Relaxed structures: Cc Ga2Se3(010) on I-42d MgGeP2(110)

1 cell of Ga2Se3(010) on 1 of MgGeP2(110), with [100] along [1-11]; the film is strained by +4.5% and −2.3% in the plane and +0.5% along its normal. The learned potential PET-MAD placed the film on the substrate, for up to three pairs of terminations. DFT then relaxed up to 6 Å on each side of the interface, with the rest of the substrate held and the rest of the film rigid, and the same atoms of each slab alone.

The interface (16 Ga, 9 Ge, 9 Mg, 18 P and 24 Se atoms), relaxed in r2SCAN+rVV10:
76
Lattice="6.6733 0 0 -1.7261 6.4462 0 0 0 53.76" pbc="T T F"
P 4.838 3.839 6.726
P 2.571 0.843 7.098
Mg -1.486 6.226 7.402
Ge 2.943 3.086 7.529
Mg 5.795 3.228 9.036
P 1.49 4.101 8.982
Ge 1.638 6.43 9.114
P 5.569 0.72 9.299
P 2.239 0.699 11.042
Mg 2.468 3.22 11.185
Ge -1.702 6.443 11.196
P 4.855 4.115 11.267
P 5.698 0.903 13.087
Mg 3.337 0 13.21
Ge -0.863 3.223 13.21
P 1.349 3.932 13.332
P 4.686 3.932 15.119
Mg 0 0 15.241
Ge 2.474 3.223 15.241
P 2.361 0.903 15.364
P 1.498 4.126 17.15
Ge 3.337 0 17.273
Mg -0.863 3.223 17.273
P 5.549 0.709 17.395
P 2.205 0.717 19.175
Mg 2.476 3.233 19.311
Ge 4.942 6.443 19.306
P 4.847 4.12 19.445
P 5.704 0.901 21.219
Mg 3.353 0 21.301
Ge 5.786 3.23 21.395
P 1.344 3.944 21.481
Ge 2.611 3.149 23.247
Mg 4.953 6.353 23.329
P 2.339 0.874 23.442
P 4.808 3.813 23.416
Ga 3.439 0.114 25.307
Se 1.431 4.096 25.269
Se 5.665 1.002 25.478
Se 4.874 4.013 27.249
Ga 2.469 3.273 27.314
Ga 0.069 0.024 27.353
Se 2.421 0.788 27.45
Se 5.601 0.863 29.347
Ga -0.629 3.287 29.273
Se 1.54 4.157 29.281
Se 2.413 0.936 31.214
Se 4.738 4.089 31.195
Ga 0.238 0.067 31.26
Se 1.538 4.025 33.11
Ga 3.363 0.06 33.168
Ga -0.838 3.282 33.229
Se 5.74 0.801 33.288
Ga 2.708 3.291 35.136
Se 2.266 0.866 35.203
Se 4.884 4.156 35.183
Ga 3.575 0.067 37.122
Se 5.749 0.936 37.076
Se 1.401 4.089 37.056
Ga 0.026 0.06 39.03
Se 4.875 4.025 38.971
Se 2.403 0.801 39.149
Ga 2.498 3.282 39.09
Ga -0.629 3.291 40.998
Se 1.547 4.156 41.044
Se 5.603 0.866 41.065
Se 2.429 0.895 42.919
Se 4.741 4.1 42.92
Ga 0.239 0.085 42.996
Se 1.511 4.045 44.788
Ga -0.818 3.253 44.938
Ga 3.306 0.097 44.951
Se 5.736 0.795 45.014
Ga 2.872 2.969 46.438
Se 4.83 4.13 46.885
Se 2.386 0.794 47.034

The strained slab of Cc Ga2Se3(010) alone (16 Ga and 24 Se atoms), relaxed in r2SCAN+rVV10:
40
Lattice="6.6733 0 0 -1.7261 6.4462 0 0 0 35.84" pbc="T T F"
Se 1.519 4.011 7.015
Se 5.691 0.9 7.163
Ga 2.006 6.185 7.61
Se 4.868 4.011 9.037
Ga 0.043 0.022 9.111
Ga 2.439 3.314 9.098
Se 2.372 0.815 9.261
Se 5.604 0.867 11.131
Ga -0.628 3.299 11.053
Se 1.561 4.111 11.131
Se 2.411 0.93 13.005
Se 4.736 4.083 12.985
Ga 0.237 0.06 13.051
Se 1.537 4.019 14.9
Ga 3.361 0.053 14.959
Ga -0.84 3.276 15.02
Se 5.738 0.795 15.078
Ga 2.706 3.285 16.927
Se 2.264 0.86 16.994
Se 4.882 4.149 16.973
Se 1.399 4.083 18.846
Ga 3.573 0.06 18.912
Se 5.748 0.93 18.866
Ga 0.024 0.053 20.82
Se 4.873 4.019 20.762
Se 2.402 0.795 20.94
Ga 2.497 3.276 20.881
Ga -0.63 3.285 22.788
Se 1.546 4.149 22.835
Se 5.601 0.86 22.855
Se 2.427 0.889 24.71
Se 4.74 4.093 24.71
Ga 0.238 0.079 24.787
Se 1.509 4.038 26.578
Ga 3.304 0.091 26.741
Ga -0.819 3.246 26.729
Se 5.734 0.788 26.805
Ga 2.87 2.963 28.228
Se 4.829 4.124 28.675
Se 2.385 0.788 28.825
